Relaxed structures from a DFT study of a regular Si-O bond near the interface of HfO2/SiO2 on Si0.75Ge0.25(001) strained to Si

They can include metastable forms and reference structures, such as a clean host or a free molecule. Learned potentials proposed many of the starting structures, and made any amorphous part.

A reaction's end (Ge22H6Hf33O130Si100), relaxed in r2SCAN:
291
Lattice="10.8885 0 0 0 10.8885 0 1.0626 -0.3853 38.1647" pbc="T T T"
O 2.848 2.753 0.07
O 8.317 8.124 0.118
Si 4.054 3.85 0.215
Si 9.482 9.259 0.192
Si 1.599 1.737 0.317
Si 2.004 7.045 0.283
Si 4.075 9.377 0.27
Si 7.211 6.969 0.392
Si 7.508 1.79 0.477
Si 9.148 3.56 0.476
Ge 2.831 0.044 1.531
Si 0.249 8.125 1.489
Si 8.519 0.039 1.625
Si 5.682 2.761 1.599
Si 3.074 5.494 1.629
Ge 5.593 8.168 1.62
Ge 8.307 5.377 1.724
Ge 0.071 2.741 1.755
Si 4.298 1.362 2.927
Ge 1.562 4.198 2.986
Si 9.813 6.776 2.951
Si 1.524 9.508 2.959
Ge 7.024 9.601 2.959
Si 6.92 4.078 3.125
Si 4.339 6.793 3.1
Si 9.77 1.28 3.165
Ge 2.936 2.722 4.346
Ge 8.406 8.146 4.337
Si 5.617 0.027 4.362
Si 8.349 2.699 4.418
Si 0.205 5.493 4.424
Si 2.915 8.186 4.359
Si 5.653 5.458 4.503
Si 0.262 10.829 4.459
Si 6.978 1.353 5.744
Si 1.569 6.839 5.745
Si 1.592 1.353 5.792
Si 4.261 4.09 5.774
Si 9.738 4.082 5.769
Si 7.045 6.816 5.812
Si 4.289 9.534 5.758
Si 9.744 9.504 5.764
Ge 8.358 -0.013 7.126
Si 0.212 2.717 7.148
Ge 5.614 2.702 7.135
Si 2.969 0.027 7.155
Ge 2.907 5.465 7.151
Si 8.412 5.457 7.161
Ge 11.071 8.132 7.161
Si 5.66 8.179 7.154
Si 9.739 1.353 8.514
Si 1.544 4.088 8.539
Ge 7.002 4.103 8.53
Si 4.319 6.803 8.533
Ge 1.572 9.552 8.532
Si 4.294 1.356 8.577
Si 9.725 6.783 8.59
Si 7.01 9.52 8.552
Si 5.692 0.012 9.924
Si 11.038 -0.014 9.9
Ge 8.361 2.68 9.939
Si 2.947 2.776 9.894
Si 11.094 5.429 9.941
Si 5.633 5.451 9.933
Ge 2.964 8.157 9.943
Si 8.362 8.167 9.935
Si 1.55 1.379 11.128
Si 4.311 4.095 11.348
Si 9.702 4.091 11.278
Si 1.563 6.788 11.315
Si 6.985 6.81 11.278
Si 4.372 9.544 11.277
Si 9.697 9.528 11.344
Si 7.004 1.324 11.389
Ge 2.955 0.085 12.5
Ge 11.055 2.639 12.548
Ge 8.328 5.448 12.684
Si 2.975 5.513 12.693
Ge 5.682 8.173 12.736
Si 11.098 8.162 12.669
Si 8.338 -0.043 12.795
Si 5.661 2.71 12.753
Ge 1.569 4.049 13.884
Si 1.642 9.577 13.872
Si 4.289 1.305 14.065
Si 9.764 1.3 14.073
Si 9.749 6.819 14.056
Si 6.977 4.08 14.161
Si 4.232 6.895 14.171
Ge 7.038 9.494 14.342
Si 2.65 2.478 15.228
Si 10.923 5.192 15.226
Si 0.547 0.157 15.301
Si 8.708 2.955 15.329
Si 3.257 8.75 15.348
Si 5.827 5.742 15.438
Si 5.057 10.392 15.391
Si 8.263 7.791 15.606
O 1.573 1.356 15.741
O 9.817 4.088 15.798
O 7.063 6.721 15.872
H 0.799 5.81 16.331
O 3.089 3.273 16.574
O 8.177 2.198 16.68
O 11.195 10.225 16.707
H 5.286 -0.057 16.798
O 2.481 8.631 16.823
O 5.091 5.425 16.862
O 8.929 7.996 17.098
H 8.043 -0.086 17.208
H 8.19 10.155 17.538
Si 1.283 9.344 17.681
O 6.513 3.613 18.021
Si 2.621 3.35 18.119
Si 7.868 2.741 18.176
O 1.096 3.941 18.234
O 10.071 5.874 18.171
Si 5.319 4.673 18.267
Si 9.809 7.459 18.357
O 11.23 8.229 18.381
O 2.715 1.873 18.744
O 9.258 3.444 18.669
O 3.847 4.198 18.79
Si 10.539 4.459 18.82
O 1.966 10.245 18.84
O 7.403 1.568 19.163
O 5.934 5.602 19.445
Si 2.081 0.737 19.685
O 9.009 7.716 19.776
O 0.584 1.273 20.048
O 6.664 10.087 20.132
Si 7.53 0.562 20.408
O 10.764 4.711 20.391
O 9.131 0.271 20.55
O 2.939 0.547 21.036
Si 6.39 5.196 20.95
Si 10.39 1.029 21.197
O 7.838 4.539 21.207
Si 9.203 7.981 21.37
Hf 6.004 8.807 21.46
O 5.295 4.155 21.582
O 6.389 6.664 21.664
O 10.377 8.943 21.718
O 7.1 1.196 21.821
O 3.258 5.748 21.809
O 10.026 2.409 22.047
Hf 9.718 4.456 21.979
O 4.155 8.224 22.033
O 9.328 6.575 22.23
O 7.864 8.571 22.195
O 2.866 3.128 22.314
Si 3.898 4.356 22.338
O 1.556 7.687 22.295
O 11.024 0.267 22.483
Si 3.02 7.176 22.516
O 5.391 10.275 22.731
Hf 3.16 1.021 22.943
O 11.295 4.802 23.295
Hf 0.694 9.223 23.267
O 2.583 9.944 23.442
Hf 7.585 6.631 23.482
Hf 6.585 0.837 23.701
O 4.913 1.952 23.741
O 1.591 1.8 23.871
O 3.844 4.593 23.996
O 6.475 5.001 23.965
Hf 10.436 1.527 24.103
O 8.862 4.855 24.097
O 8.412 1.975 24.165
O 3.35 7.197 24.192
O 5.884 7.607 24.194
Hf 1.85 3.815 24.317
Hf 4.44 9.181 24.275
O 11.465 7.816 24.803
Hf 10.433 6.021 24.88
O 8.734 7.443 24.937
O 10.637 10.59 24.881
O 6.223 10.132 25.047
Hf 5.043 5.912 25.131
O 3.72 0.325 25.204
Hf 7.507 3.598 25.162
O 11.005 3.059 25.404
O 1.383 5.467 25.612
O 6.586 1.657 25.706
Hf 4.547 2.187 25.876
O 2.72 2.996 26.042
O 5.591 4 26.075
Hf 2.158 7.304 26.154
O 3.718 8.759 26.178
O 6.704 6.255 26.471
O 3.762 6.011 26.654
O 8.605 9.755 26.674
O 9.793 5.98 26.755
Hf 6.819 -0.263 26.913
Hf 8.3 7.571 26.932
Hf 10.524 10.406 26.934
O 1.459 0.761 26.994
O 1.281 9.104 27.014
O 7.999 3.742 27.055
Hf 3.022 10.458 27.051
O 9.928 1.439 27.18
Hf 0.94 2.7 27.3
O 4.694 0.869 27.502
O 6.498 8.795 27.707
Hf 6.512 4.899 28.039
O 1.944 6.886 28.216
O 9.974 7.927 28.169
O 7.271 1.114 28.345
O 10.393 3.897 28.348
Hf 8.88 2.479 28.525
O 2.245 3.771 28.463
O 4.908 3.645 28.593
Hf 3.377 5.455 28.636
O 8.025 6.154 28.696
Hf 9.957 5.838 28.897
O 5.224 6.367 28.994
O 2.771 9.703 29.012
O 10.622 10.317 29.019
Hf 0.834 8.495 29.124
Hf 5.601 1.862 29.352
O 0.926 1.849 29.493
Hf 5.766 8.306 29.536
O 7.3 3.452 29.55
O 5.411 10.462 29.805
O 3.731 1.488 30.042
Hf 2.358 2.95 30.344
O 11.07 6.919 30.261
O 9.28 1.864 30.42
O 2.906 5.093 30.524
O 7.382 8.181 30.515
Hf 10.901 0.472 30.73
Hf 3.608 10.342 30.665
O 9.537 4.648 30.881
O 4.401 8.448 31.034
O 0.919 9.342 31.032
O 5.851 2.487 31.384
Hf 7.93 3.225 31.54
O 1.948 0.836 31.746
O 1.055 3.669 31.795
Si 10.576 4.484 32.099
Si 7.71 8.384 32.083
O 3.501 3.361 32.215
O 7.072 4.91 32.214
O 9.17 7.823 32.35
Hf 11.163 7.849 32.287
O 9.88 0.073 32.42
O 2.391 7.193 32.405
O 7.461 9.932 32.452
Hf 2.512 5.164 32.601
Si 4.832 2.582 32.659
O 7.805 1.685 32.773
O 11.232 5.793 32.767
O 3.212 9.817 32.845
O 6.497 7.571 32.9
O 4.262 1.097 33.029
Si 8.407 0.225 33.064
Si 2.749 0.456 33.134
O 4.721 5.923 33.081
Hf 4.052 7.931 33.106
O 9.753 3.565 33.197
Si 6.371 5.918 33.23
O 5.439 3.301 33.992
O 11.196 8.701 34.078
O 1.923 0.76 34.451
O 2.436 5.166 34.563
O 7.181 5.816 34.644
O 8.26 0.04 34.687
Si 9.974 3.412 34.859
O 3.412 7.58 34.962
O 11.502 2.864 35.195
O 8.783 2.483 35.399
O 9.634 4.891 35.401
O 9.255 7.447 35.383
O 3.484 2.523 35.468
Si 5.111 2.776 35.518
Si 10.755 8.114 35.508
O 6.189 1.542 35.65
Si 1.952 1.942 35.571
Si 8.485 6.037 35.6
Si 2.435 6.417 35.586
Si 7.801 1.215 35.697
O 11.816 6.948 35.866
O 5.446 3.769 36.772
O 10.816 9.187 36.759
O 1.856 1.252 37.034
O 2.843 5.841 37.055
O 7.872 5.96 37.102
O 8.123 0.749 37.201
H 5.791 9.565 37.229
H 10.709 3.612 37.324
O 4.023 7.893 37.959

A reaction's end (Ge22H6Hf33O130Si100), relaxed in r2SCAN:
291
Lattice="10.8885 0 0 0 10.8885 0 1.0626 -0.3853 38.1647" pbc="T T T"
O 2.807 2.829 0.069
O 8.271 8.194 0.106
Si 4.022 3.917 0.204
Si 9.447 9.319 0.182
Si 4.025 9.437 0.221
Si 1.572 1.799 0.328
Si 1.968 7.101 0.289
Si 9.117 3.626 0.449
Si 7.179 7.027 0.382
Si 7.482 1.853 0.474
Ge 2.807 0.107 1.503
Si 0.213 8.192 1.471
Si 8.498 0.11 1.612
Si 5.653 2.834 1.576
Si 3.055 5.565 1.621
Ge 5.549 8.241 1.572
Ge 10.924 2.819 1.736
Ge 8.284 5.443 1.701
Si 4.263 1.438 2.89
Si 9.774 6.854 2.922
Si 1.488 9.587 2.925
Ge 6.975 9.68 2.908
Ge 1.52 4.283 2.954
Si 9.736 1.362 3.143
Si 6.885 4.157 3.094
Si 4.31 6.881 3.073
Si 5.579 0.109 4.316
Ge 2.895 2.804 4.294
Ge 8.357 8.231 4.278
Si 2.877 8.272 4.319
Si 0.231 0.024 4.421
Si 8.31 2.783 4.382
Si 0.168 5.579 4.387
Si 5.624 5.546 4.465
Si 1.554 1.448 5.741
Si 6.932 1.439 5.691
Si 4.216 4.179 5.713
Si 9.695 4.175 5.721
Si 1.526 6.932 5.696
Si 4.246 9.628 5.706
Si 9.69 9.592 5.697
Si 7.008 6.915 5.762
Si 2.928 0.127 7.095
Ge 8.316 0.078 7.06
Ge 5.562 2.791 7.068
Si 11.062 2.816 7.089
Ge 2.866 5.558 7.084
Si 8.373 5.561 7.1
Ge 11.012 8.227 7.089
Si 5.618 8.278 7.093
Si 9.687 1.459 8.435
Ge 6.94 4.215 8.438
Ge 1.5 9.664 8.436
Si 4.243 1.458 8.517
Si 1.504 4.193 8.473
Si 4.267 6.906 8.455
Si 9.683 6.883 8.53
Si 6.963 9.624 8.484
Si 10.991 0.104 9.817
Ge 8.306 2.806 9.827
Si 2.903 2.887 9.83
Si 5.572 5.548 9.847
Ge 2.884 8.266 9.823
Si 5.644 0.119 9.852
Si 11.063 5.537 9.874
Si 8.311 8.27 9.857
Si 1.493 1.502 11.053
Si 4.273 9.645 11.146
Si 9.653 4.194 11.173
Si 1.534 6.906 11.238
Si 6.927 6.899 11.176
Si 9.651 9.645 11.239
Si 6.948 1.484 11.278
Si 4.255 4.215 11.287
Ge 2.913 0.211 12.4
Ge 10.991 2.763 12.468
Si 8.29 0.119 12.631
Ge 8.292 5.548 12.571
Si 2.93 5.634 12.646
Ge 5.535 8.229 12.564
Si 11.056 8.284 12.561
Si 5.62 2.852 12.688
Ge 1.461 4.215 13.813
Si 1.601 9.7 13.759
Si 9.677 6.954 13.918
Si 9.699 1.417 13.979
Si 4.216 1.46 13.974
Ge 6.856 9.663 13.988
Si 6.965 4.215 14.092
Si 4.216 6.969 14.155
Si 2.572 2.645 15.126
Si 0.506 0.294 15.177
Si 10.808 5.349 15.18
Si 8.126 8.117 15.215
Si 3.22 8.866 15.218
Si 5 10.525 15.244
Si 8.659 3.055 15.273
Si 5.911 5.888 15.435
O 1.511 1.507 15.639
O 9.74 4.209 15.751
O 7.061 6.996 15.792
H 0.654 5.955 16.311
H 8.807 8.851 16.296
O 3.038 3.461 16.459
H 5.354 0.006 16.646
O 8.156 2.261 16.618
O 11.137 10.359 16.576
O 2.431 8.741 16.68
O 5.375 5.395 16.899
Si 1.203 9.421 17.509
Si 2.653 3.425 18.026
O 11.131 8.274 18.089
Si 7.948 2.646 18.175
O 6.53 3.434 18.246
O 1.144 4.009 18.273
Si 5.437 4.625 18.309
O 10.133 5.898 18.36
O 8.428 7.842 18.387
O 2.714 1.888 18.503
O 9.302 3.43 18.642
O 3.911 4.207 18.72
H 8.073 8.679 18.709
O 1.852 10.284 18.714
Si 9.946 7.442 18.787
Si 10.575 4.433 18.889
O 7.721 1.342 19.092
Si 2.089 0.79 19.491
O 6.024 5.55 19.517
O 0.636 1.381 19.974
O 6.93 9.893 20.092
Si 7.734 0.395 20.403
O 10.07 7.7 20.377
O 10.739 4.557 20.484
O 9.333 0.12 20.702
O 3.042 0.596 20.775
Si 6.298 5.17 21.07
Si 10.598 0.974 21.22
Hf 5.988 8.622 21.345
O 7.817 4.776 21.517
O 4.054 8.199 21.475
O 5.214 4.056 21.567
O 7.16 1.081 21.747
O 3.141 5.746 21.774
Si 9.482 7.901 21.837
O 6.019 6.535 21.883
O 7.864 8.055 22
O 10.117 2.283 22.129
Hf 9.763 4.348 22.114
O 2.786 3.132 22.246
O 1.538 7.835 22.241
Si 3.803 4.369 22.292
Si 3.035 7.273 22.33
O 0.638 0.255 22.356
Hf 3.003 1.038 22.687
O 9.652 6.481 22.664
O 10.025 9.116 22.675
O 5.65 9.944 22.741
O 11.314 4.647 23.367
O 2.869 9.991 23.425
Hf 7.561 6.45 23.473
Hf 0.9 9.264 23.48
Hf 6.608 0.718 23.629
O 4.795 1.637 23.662
O 1.67 1.8 23.971
O 3.828 4.563 23.96
O 6.46 4.838 24.038
O 3.445 7.305 23.991
Hf 10.515 1.529 24.177
O 8.449 1.839 24.188
O 8.874 4.689 24.197
O 5.952 7.485 24.338
Hf 1.908 3.789 24.422
Hf 4.539 9.173 24.445
Hf 10.424 6.006 24.849
O 11.544 7.795 24.902
O 8.677 7.317 24.967
O 10.829 10.628 24.956
O 6.344 10.069 25.062
Hf 7.503 3.471 25.23
Hf 5.062 5.822 25.17
O 3.854 0.102 25.477
O 11.021 2.966 25.499
O 6.554 1.579 25.642
O 1.375 5.426 25.626
Hf 4.524 2.039 25.871
O 2.748 2.943 26.119
O 5.571 3.878 26.147
Hf 2.162 7.221 26.272
O 3.736 8.604 26.284
O 6.695 6.166 26.542
O 3.739 5.906 26.669
O 8.693 9.68 26.669
O 9.819 5.948 26.763
Hf 8.321 7.476 26.946
Hf 6.946 10.58 26.915
Hf 10.59 10.35 27.01
O 1.543 0.685 27.129
O 8.003 3.66 27.114
O 1.333 9.047 27.127
Hf 3.079 10.349 27.225
O 9.965 1.363 27.261
Hf 0.98 2.618 27.392
O 4.694 0.942 27.621
O 6.532 8.798 27.735
Hf 6.531 4.841 28.099
O 9.999 7.868 28.217
O 1.935 6.797 28.284
O 7.296 1.076 28.352
O 10.417 3.844 28.38
O 2.263 3.71 28.53
Hf 8.911 2.428 28.587
O 4.909 3.679 28.733
Hf 3.426 5.382 28.702
O 8.056 6.088 28.731
Hf 9.99 5.786 28.921
O 5.236 6.368 29.023
O 10.639 10.263 29.077
Hf 0.836 8.431 29.21
O 2.803 9.592 29.171
Hf 5.61 1.83 29.374
O 0.921 1.801 29.559
O 7.313 3.382 29.595
Hf 5.789 8.29 29.569
O 5.446 10.441 29.851
O 3.746 1.448 30.116
O 11.073 6.851 30.321
Hf 2.363 2.898 30.406
O 9.279 1.804 30.482
O 7.404 8.139 30.545
O 2.901 5.054 30.577
Hf 10.899 0.416 30.802
Hf 3.675 10.32 30.767
O 9.539 4.597 30.897
O 4.476 8.431 31.117
O 11.742 9.29 31.108
O 5.849 2.45 31.424
Hf 7.922 3.177 31.588
O 1.941 0.784 31.798
O 1.047 3.619 31.844
Si 10.567 4.438 32.123
Si 7.704 8.335 32.121
O 7.064 4.876 32.23
O 3.486 3.315 32.269
Hf 11.144 7.789 32.342
O 2.39 7.153 32.436
O 9.155 7.76 32.407
O 9.871 0.047 32.493
O 7.459 9.884 32.492
Hf 2.5 5.124 32.647
Si 4.826 2.54 32.688
O 7.779 1.64 32.82
O 11.223 5.737 32.814
O 6.487 7.526 32.93
O 3.209 9.774 32.904
Si 8.389 0.185 33.113
O 4.257 1.049 33.055
O 4.711 5.875 33.123
Hf 4.054 7.883 33.147
Si 2.738 0.411 33.188
O 9.718 3.53 33.212
Si 6.361 5.873 33.252
O 5.436 3.275 34.009
O 11.194 8.692 34.102
O 1.91 0.731 34.496
O 2.411 5.15 34.609
O 8.218 0.01 34.736
O 7.173 5.778 34.662
Si 9.945 3.393 34.874
O 3.398 7.559 35
O 11.477 2.849 35.194
O 8.752 2.469 35.416
O 9.619 4.878 35.41
O 9.244 7.439 35.391
O 3.461 2.521 35.472
Si 5.087 2.778 35.536
Si 10.738 8.117 35.528
Si 1.928 1.942 35.585
Si 8.476 6.028 35.608
Si 2.409 6.408 35.62
Si 7.765 1.206 35.722
O 6.153 1.538 35.692
O 11.794 6.952 35.904
O 10.791 9.221 36.748
O 5.419 3.806 36.758
O 1.824 1.278 37.054
O 2.815 5.845 37.092
O 7.856 5.977 37.107
O 8.091 0.758 37.228
H 5.724 9.619 37.168
H 10.689 3.676 37.301
O 3.963 7.955 37.931

A reaction's end (Ge22H6Hf33O130Si100), relaxed in HSE06:
291
Lattice="10.8885 0 0 0 10.8885 0 1.0626 -0.3853 38.1647" pbc="T T T"
O 2.85 2.743 0.095
O 8.32 8.119 0.145
Si 4.053 3.839 0.229
Si 9.485 9.251 0.206
Si 1.603 1.726 0.331
Si 2.005 7.047 0.289
Si 4.074 9.375 0.282
Si 7.212 6.967 0.404
Si 7.503 1.783 0.495
Si 9.138 3.546 0.497
Ge 2.832 0.038 1.548
Si 0.251 8.119 1.5
Si 8.518 0.031 1.634
Si 5.679 2.755 1.615
Si 3.073 5.49 1.631
Ge 5.59 8.163 1.631
Ge 8.305 5.37 1.737
Ge 0.069 2.732 1.763
Si 4.299 1.356 2.94
Ge 1.56 4.195 2.988
Si 9.816 6.77 2.957
Si 1.522 9.502 2.971
Ge 7.023 9.596 2.966
Si 6.916 4.072 3.136
Si 4.337 6.784 3.107
Si 9.768 1.27 3.173
Ge 2.933 2.718 4.349
Ge 8.406 8.139 4.339
Si 5.616 0.022 4.369
Si 8.349 2.694 4.42
Si 0.204 5.487 4.428
Si 2.915 8.18 4.363
Si 5.651 5.453 4.511
Si 0.261 10.822 4.466
Si 6.978 1.348 5.743
Si 1.568 6.834 5.744
Si 1.59 1.349 5.794
Si 4.258 4.086 5.776
Si 9.737 4.076 5.769
Si 7.045 6.811 5.815
Si 4.288 9.528 5.76
Si 9.743 9.498 5.765
Ge 8.357 -0.017 7.124
Si 0.211 2.712 7.146
Ge 5.612 2.697 7.133
Ge 2.905 5.462 7.15
Si 2.969 0.024 7.153
Si 8.412 5.452 7.158
Ge 11.07 8.126 7.159
Si 5.66 8.175 7.153
Si 9.739 1.349 8.51
Si 1.542 4.084 8.536
Ge 7.001 4.099 8.526
Si 4.319 6.799 8.528
Ge 1.571 9.548 8.527
Si 7.009 9.515 8.549
Si 4.293 1.35 8.575
Si 9.724 6.777 8.587
Si 5.691 0.008 9.917
Si 11.036 -0.018 9.892
Ge 8.36 2.675 9.934
Si 2.946 2.773 9.886
Si 5.631 5.447 9.925
Si 11.095 5.425 9.935
Ge 2.965 8.154 9.937
Si 8.361 8.163 9.926
Si 1.548 1.376 11.113
Si 4.309 4.093 11.337
Si 9.703 4.089 11.269
Si 1.563 6.785 11.307
Si 6.982 6.807 11.264
Si 4.374 9.541 11.268
Si 9.696 9.525 11.332
Si 7.002 1.319 11.382
Ge 2.955 0.085 12.485
Ge 11.053 2.634 12.534
Si 5.658 2.708 12.74
Ge 8.326 5.449 12.668
Si 2.98 5.515 12.681
Ge 5.684 8.169 12.725
Si 11.096 8.159 12.655
Si 8.338 -0.048 12.781
Ge 1.571 4.049 13.864
Si 1.642 9.573 13.853
Si 9.746 6.819 14.04
Si 4.288 1.304 14.05
Si 9.761 1.295 14.057
Si 6.976 4.08 14.14
Si 4.236 6.893 14.161
Ge 7.04 9.487 14.326
Si 2.647 2.477 15.211
Si 10.916 5.187 15.2
Si 0.549 0.155 15.278
Si 8.702 2.952 15.306
Si 3.259 8.75 15.324
Si 5.835 5.74 15.426
Si 5.056 10.388 15.363
Si 8.265 7.789 15.597
O 1.57 1.355 15.707
O 9.808 4.086 15.76
O 7.069 6.718 15.855
H 0.781 5.798 16.314
O 3.074 3.266 16.562
O 8.171 2.206 16.661
O 11.206 10.23 16.687
H 5.284 -0.068 16.771
O 2.49 8.642 16.802
O 5.111 5.412 16.851
O 8.931 7.998 17.088
H 7.93 -0.096 17.177
H 8.127 10.135 17.459
Si 1.294 9.352 17.659
O 6.505 3.593 18.027
Si 2.613 3.355 18.106
Si 7.872 2.74 18.158
O 1.095 3.956 18.228
O 10.085 5.889 18.168
Si 5.321 4.663 18.257
Si 9.819 7.472 18.345
O 11.238 8.241 18.356
O 9.254 3.463 18.637
O 2.695 1.884 18.739
O 3.845 4.198 18.767
Si 10.537 4.468 18.809
O 1.973 10.253 18.819
O 7.436 1.56 19.148
O 5.933 5.587 19.439
Si 2.073 0.739 19.672
O 9.033 7.732 19.769
O 0.573 1.252 20.041
O 6.66 10.094 20.124
Si 7.529 0.563 20.402
O 10.745 4.698 20.381
O 9.124 0.266 20.57
Si 6.38 5.194 20.949
O 2.931 0.56 21.022
Si 10.388 1.024 21.199
O 7.823 4.54 21.22
Si 9.203 7.978 21.366
Hf 6 8.805 21.443
O 5.28 4.166 21.584
O 6.375 6.663 21.655
O 7.085 1.203 21.806
O 3.249 5.76 21.82
O 10.364 8.936 21.752
O 10.029 2.405 22.045
Hf 9.71 4.455 21.976
O 4.159 8.229 22.034
O 9.318 6.568 22.217
O 7.856 8.556 22.176
O 2.861 3.144 22.321
Si 3.889 4.37 22.345
O 1.563 7.705 22.299
O 11.027 0.269 22.483
Si 3.022 7.189 22.522
O 5.414 10.258 22.731
Hf 3.143 1.031 22.929
O 11.275 4.797 23.299
Hf 0.699 9.231 23.276
O 2.594 9.956 23.437
Hf 7.577 6.632 23.473
Hf 6.582 0.842 23.688
O 4.896 1.935 23.731
O 1.584 1.814 23.861
O 3.841 4.601 23.998
O 6.471 5.007 23.976
Hf 10.436 1.538 24.098
O 8.854 4.86 24.093
O 8.408 1.983 24.161
O 3.351 7.209 24.194
O 5.882 7.604 24.2
Hf 1.845 3.824 24.323
Hf 4.445 9.188 24.277
O 11.462 7.823 24.807
Hf 10.425 6.027 24.877
O 8.728 7.434 24.931
O 10.641 10.607 24.884
O 6.222 10.146 25.049
Hf 5.043 5.913 25.141
O 3.715 0.326 25.218
Hf 7.5 3.605 25.167
O 11.008 3.057 25.407
O 1.376 5.478 25.602
O 6.577 1.67 25.686
Hf 4.539 2.182 25.862
O 2.715 2.999 26.037
O 5.585 4.002 26.081
Hf 2.156 7.309 26.158
O 3.71 8.767 26.176
O 6.7 6.258 26.48
O 3.754 6.019 26.658
O 8.611 9.758 26.673
O 9.788 5.987 26.753
Hf 6.827 -0.256 26.91
Hf 8.303 7.57 26.932
Hf 10.53 10.42 26.937
O 1.461 0.764 27.007
O 1.282 9.111 27.022
O 7.987 3.744 27.062
Hf 3.022 10.461 27.062
O 9.934 1.447 27.194
Hf 0.939 2.701 27.306
O 4.695 0.885 27.499
O 6.51 8.809 27.714
Hf 6.513 4.907 28.048
O 1.941 6.889 28.215
O 9.976 7.921 28.171
O 7.265 1.127 28.336
O 10.39 3.903 28.35
Hf 8.876 2.488 28.531
O 2.246 3.771 28.467
O 4.912 3.665 28.616
Hf 3.378 5.457 28.64
O 8.028 6.162 28.696
Hf 9.96 5.846 28.895
O 5.218 6.383 28.995
O 2.774 9.704 29.023
O 10.625 10.316 29.018
Hf 0.833 8.498 29.125
Hf 5.599 1.87 29.353
O 0.925 1.855 29.509
Hf 5.772 8.319 29.542
O 7.301 3.453 29.56
O 5.408 10.468 29.798
O 3.735 1.494 30.048
Hf 2.36 2.956 30.35
O 11.068 6.923 30.261
O 9.271 1.857 30.418
O 2.897 5.091 30.523
O 7.383 8.199 30.526
Hf 10.896 0.471 30.731
Hf 3.614 10.352 30.672
O 9.547 4.631 30.905
O 4.417 8.467 31.047
O 0.905 9.342 31.033
O 5.859 2.479 31.395
Hf 7.933 3.223 31.55
O 1.951 0.828 31.75
O 1.07 3.669 31.812
Si 10.589 4.476 32.118
Si 7.72 8.392 32.091
O 3.516 3.372 32.209
O 7.079 4.906 32.236
O 9.178 7.83 32.349
Hf 11.166 7.847 32.292
O 9.885 0.08 32.425
O 2.404 7.197 32.41
O 7.473 9.935 32.471
Hf 2.522 5.17 32.605
Si 4.834 2.582 32.663
O 7.821 1.689 32.784
O 11.248 5.793 32.763
O 3.22 9.823 32.849
O 6.514 7.574 32.907
O 4.255 1.103 33.027
Si 8.418 0.23 33.076
Si 2.748 0.456 33.139
O 4.739 5.937 33.092
Hf 4.062 7.936 33.113
O 9.782 3.565 33.227
Si 6.387 5.924 33.242
O 5.432 3.291 34.003
O 11.192 8.692 34.087
O 1.925 0.764 34.454
O 2.449 5.181 34.565
O 8.272 0.044 34.697
O 7.194 5.825 34.655
Si 9.991 3.408 34.886
O 3.427 7.588 34.968
O 11.516 2.86 35.23
O 8.804 2.473 35.416
O 9.634 4.882 35.427
O 9.271 7.436 35.401
O 3.492 2.505 35.486
Si 5.116 2.763 35.529
Si 10.765 8.11 35.52
Si 1.961 1.93 35.589
Si 8.493 6.034 35.617
Si 2.452 6.427 35.589
Si 7.814 1.214 35.709
O 6.203 1.54 35.651
O 11.835 6.956 35.873
O 5.447 3.747 36.788
O 10.819 9.175 36.775
O 1.873 1.23 37.044
O 2.854 5.852 37.059
O 7.874 5.965 37.114
O 8.12 0.754 37.215
H 5.789 9.564 37.242
H 10.69 3.594 37.341
O 4.017 7.9 37.975
